Relaxed structures: Fm-3m CaF2(111) on P4/nmm LaCuOS(001)

6 cells of CaF2(111) on 5 of LaCuOS(001), with [10-1] along [100]; the film is strained by +3.3% and −0.6% in the plane and −1.2% along its normal. The learned potential PET-MAD placed the film on the substrate, for up to three pairs of terminations. DFT then relaxed up to 6 Å on each side of the interface, with the rest of the substrate held and the rest of the film rigid, and the same atoms of each slab alone.

The interface (36 Ca, 30 Cu, 72 F, 30 La, 30 O and 30 S atoms), relaxed in r2SCAN+rVV10:
228
Lattice="3.9645 0 0 0 19.8225 0 0 0 57.6" pbc="T T F"
Cu 3.958 3.955 7.031
Cu 3.958 7.919 7.031
Cu 3.958 11.884 7.031
Cu 3.958 15.848 7.031
Cu 3.958 19.813 7.031
S 0.002 1.972 7.816
S 0.002 5.936 7.816
S 0.002 9.901 7.816
S 0.002 13.865 7.816
S 0.002 17.83 7.816
La 1.985 0.001 9.568
La 1.985 3.966 9.568
La 1.985 7.93 9.568
La 1.985 11.895 9.568
La 1.985 15.859 9.568
O 0.003 0 10.807
O 1.984 1.983 10.825
O 0.003 3.965 10.807
O 1.984 5.948 10.825
O 0.003 7.929 10.807
O 1.984 9.912 10.825
O 0.003 11.894 10.807
O 1.984 13.877 10.825
O 0.003 15.858 10.807
O 1.984 17.841 10.825
La 0.002 1.982 12.086
La 0.002 5.947 12.086
La 0.002 9.911 12.086
La 0.002 13.876 12.086
La 0.002 17.84 12.086
S 1.982 0 13.679
S 1.982 3.965 13.679
S 1.982 7.929 13.679
S 1.982 11.893 13.679
S 1.982 15.858 13.679
Cu 0 0 15.026
Cu 1.982 1.982 15.026
Cu 0 3.965 15.026
Cu 1.982 5.947 15.026
Cu 0 7.929 15.026
Cu 1.982 9.911 15.026
Cu 0 11.893 15.026
Cu 1.982 13.876 15.026
Cu 0 15.858 15.026
Cu 1.982 17.84 15.026
S 0 1.982 16.374
S 0 5.947 16.374
S 0 9.911 16.374
S 0 13.876 16.374
S 0 17.84 16.374
La 1.982 0 17.992
La 1.982 3.965 17.992
La 1.982 7.929 17.992
La 1.982 11.893 17.992
La 1.982 15.858 17.992
O 0 0 19.259
O 1.982 1.982 19.259
O 0 3.965 19.259
O 1.982 5.947 19.259
O 0 7.929 19.259
O 1.982 9.911 19.259
O 0 11.893 19.259
O 1.982 13.876 19.259
O 0 15.858 19.259
O 1.982 17.84 19.259
La 0 1.982 20.525
La 0 5.947 20.525
La 0 9.911 20.525
La 0 13.876 20.525
La 0 17.84 20.525
S 1.982 0 22.143
S 1.982 3.965 22.143
S 1.982 7.929 22.143
S 1.982 11.893 22.143
S 1.982 15.858 22.143
Cu 0 0 23.491
Cu 1.982 1.982 23.491
Cu 0 3.965 23.491
Cu 1.982 5.947 23.491
Cu 0 7.929 23.491
Cu 1.982 9.911 23.491
Cu 0 11.893 23.491
Cu 1.982 13.876 23.491
Cu 0 15.858 23.491
Cu 1.982 17.84 23.491
S 0 1.982 24.838
S 0 5.947 24.838
S 0 9.911 24.838
S 0 13.876 24.838
S 0 17.84 24.838
La 1.984 3.964 26.45
La 1.995 7.927 26.443
La 1.999 -0.001 26.459
La 1.991 11.899 26.452
La 1.963 15.859 26.465
O 2.007 1.981 27.727
O 3.963 3.965 27.709
O 1.976 5.946 27.719
O 0.015 7.931 27.697
O 2.013 9.915 27.715
O 0.011 11.902 27.706
O 3.941 15.857 27.729
O 0.023 19.816 27.713
O 1.964 13.882 27.75
O 1.977 17.836 27.751
La 0.045 1.985 28.985
La 3.941 5.951 28.977
La 0.054 9.91 28.971
La 3.93 13.87 28.997
La 3.952 17.841 28.998
S 2.281 0.066 30.744
S 2.056 7.909 30.688
S 2.085 11.859 30.712
S 1.754 3.974 30.759
S 1.677 15.882 30.874
Cu 2.239 9.881 31.55
Cu 1.909 17.923 31.547
Cu 2.187 2.035 31.592
Cu 1.837 5.961 31.558
Cu 1.788 13.833 31.562
F 3.089 2.592 33.495
F 3.084 9.449 33.528
F 1.113 6.06 33.571
F 1.129 12.749 33.623
F 1.129 19.029 33.565
F 3.149 15.887 33.783
Ca 1.105 3.774 34.204
Ca 3.113 0.377 34.254
Ca 3.105 7.193 34.264
Ca 1.095 10.535 34.341
Ca 3.143 13.757 34.438
Ca 1.14 16.917 34.403
F 1.121 1.542 34.998
F 3.097 4.891 34.974
F 1.113 8.283 35.033
F 3.097 11.54 35.125
F 1.16 14.769 35.222
F 3.115 18.097 35.154
F 1.12 3.831 36.547
F 3.109 0.55 36.604
F 3.104 7.143 36.568
F 1.122 10.452 36.647
F 3.129 13.734 36.735
F 1.133 17.047 36.711
Ca 3.105 4.921 37.346
Ca 1.127 1.626 37.357
Ca 1.125 8.235 37.386
Ca 3.11 11.539 37.44
Ca 3.114 18.159 37.422
Ca 1.14 14.848 37.469
F 3.108 2.744 38.141
F 1.126 6.024 38.13
F 3.109 9.309 38.158
F 1.136 12.611 38.195
F 3.118 15.944 38.197
F 1.129 19.27 38.168
F 1.132 1.665 39.735
F 3.114 4.969 39.735
F 1.132 8.273 39.735
F 3.114 11.577 39.735
F 1.132 14.88 39.735
F 3.114 18.184 39.735
Ca 3.114 2.755 40.498
Ca 1.132 6.059 40.498
Ca 3.114 9.363 40.498
Ca 1.132 12.667 40.498
Ca 3.114 15.97 40.498
Ca 1.132 19.274 40.498
F 3.114 0.541 41.26
F 1.132 3.845 41.26
F 3.114 7.149 41.26
F 1.132 10.452 41.26
F 3.114 13.756 41.26
F 1.132 17.06 41.26
F 3.114 2.767 42.831
F 1.132 6.07 42.831
F 3.114 9.374 42.831
F 1.132 12.678 42.831
F 3.114 15.982 42.831
F 1.132 19.285 42.831
Ca 3.114 0.553 43.594
Ca 1.132 3.856 43.594
Ca 3.114 7.16 43.594
Ca 1.132 10.464 43.594
Ca 3.114 13.768 43.594
Ca 1.132 17.072 43.594
F 1.132 1.642 44.356
F 3.114 4.946 44.356
F 1.132 8.25 44.356
F 3.114 11.554 44.356
F 1.132 14.857 44.356
F 3.114 18.161 44.356
F 3.115 0.588 45.928
F 1.133 3.892 45.928
F 3.115 7.196 45.928
F 1.133 10.5 45.928
F 3.115 13.803 45.928
F 1.133 17.107 45.928
Ca 1.129 1.684 46.694
Ca 3.112 4.988 46.694
Ca 1.129 8.291 46.694
Ca 3.112 11.595 46.694
Ca 1.129 14.899 46.694
Ca 3.112 18.203 46.694
F 3.116 2.779 47.459
F 1.134 6.083 47.459
F 3.116 9.387 47.459
F 1.134 12.691 47.459
F 3.116 15.994 47.459
F 1.134 19.298 47.459
F 1.136 1.725 49.002
F 3.118 5.029 49.002
F 1.136 8.332 49.002
F 3.118 11.636 49.002
F 1.136 14.94 49.002
F 3.118 18.244 49.002
Ca 3.117 2.815 49.775
Ca 1.135 6.119 49.775
Ca 3.117 9.423 49.775
Ca 1.135 12.726 49.775
Ca 3.117 16.03 49.775
Ca 1.135 19.334 49.775
F 3.119 0.622 50.561
F 1.137 3.926 50.561
F 3.119 7.229 50.561
F 1.137 10.533 50.561
F 3.119 13.837 50.561
F 1.137 17.141 50.561

The strained slab of Fm-3m CaF2(111) alone (36 Ca and 72 F atoms), relaxed in r2SCAN+rVV10:
108
Lattice="3.9645 0 0 0 19.8225 0 0 0 30.24" pbc="T T F"
F 3.132 2.687 6.629
F 1.15 5.991 6.63
F 3.132 9.294 6.629
F 1.15 12.598 6.629
F 3.134 15.903 6.629
F 1.15 19.205 6.628
Ca 3.13 0.492 7.4
Ca 1.148 3.796 7.401
Ca 3.131 7.1 7.4
Ca 1.148 10.404 7.4
Ca 3.132 13.707 7.4
Ca 1.148 17.011 7.4
F 1.149 1.585 8.168
F 3.132 4.89 8.168
F 1.149 8.193 8.168
F 3.132 11.497 8.168
F 1.151 14.8 8.167
F 3.132 18.105 8.168
F 3.131 0.526 9.711
F 1.149 3.83 9.71
F 3.131 7.134 9.71
F 1.149 10.438 9.71
F 3.132 13.741 9.71
F 1.148 17.045 9.709
Ca 1.148 1.622 10.48
Ca 3.131 4.926 10.481
Ca 1.148 8.23 10.48
Ca 3.131 11.534 10.48
Ca 1.148 14.837 10.48
Ca 3.13 18.141 10.48
F 3.131 2.719 11.241
F 1.148 6.022 11.241
F 3.131 9.326 11.241
F 1.149 12.63 11.241
F 3.131 15.934 11.241
F 1.148 19.237 11.241
F 1.147 1.663 12.81
F 3.13 4.967 12.81
F 1.147 8.271 12.81
F 3.13 11.574 12.81
F 1.147 14.878 12.81
F 3.13 18.182 12.81
Ca 3.129 2.753 13.572
Ca 1.147 6.057 13.572
Ca 3.129 9.36 13.572
Ca 1.147 12.664 13.572
Ca 3.129 15.968 13.572
Ca 1.147 19.272 13.572
F 3.129 0.539 14.334
F 1.147 3.842 14.334
F 3.129 7.146 14.334
F 1.147 10.45 14.334
F 3.129 13.754 14.334
F 1.147 17.057 14.334
F 3.13 2.764 15.905
F 1.147 6.068 15.905
F 3.13 9.372 15.905
F 1.147 12.676 15.905
F 3.13 15.979 15.905
F 1.147 19.283 15.905
Ca 3.129 0.55 16.668
Ca 1.147 3.854 16.668
Ca 3.129 7.158 16.668
Ca 1.147 10.462 16.668
Ca 3.129 13.765 16.668
Ca 1.147 17.069 16.668
F 1.147 1.64 17.43
F 3.129 4.944 17.43
F 1.147 8.247 17.43
F 3.129 11.551 17.43
F 1.147 14.855 17.43
F 3.129 18.159 17.43
F 3.131 0.586 19.003
F 1.149 3.89 19.003
F 3.131 7.194 19.003
F 1.149 10.497 19.003
F 3.131 13.801 19.003
F 1.149 17.105 19.003
Ca 1.145 1.681 19.768
Ca 3.127 4.985 19.768
Ca 1.145 8.289 19.768
Ca 3.127 11.593 19.768
Ca 1.145 14.896 19.768
Ca 3.127 18.2 19.768
F 3.131 2.777 20.534
F 1.149 6.081 20.534
F 3.131 9.384 20.534
F 1.149 12.688 20.534
F 3.131 15.992 20.534
F 1.149 19.296 20.534
F 1.152 1.722 22.077
F 3.134 5.026 22.077
F 1.152 8.33 22.077
F 3.134 11.634 22.077
F 1.152 14.938 22.077
F 3.134 18.241 22.077
Ca 3.132 2.813 22.85
Ca 1.15 6.117 22.85
Ca 3.132 9.42 22.85
Ca 1.15 12.724 22.85
Ca 3.132 16.028 22.85
Ca 1.15 19.332 22.85
F 3.135 0.62 23.635
F 1.153 3.923 23.635
F 3.135 7.227 23.635
F 1.153 10.531 23.635
F 3.135 13.835 23.635
F 1.153 17.138 23.635
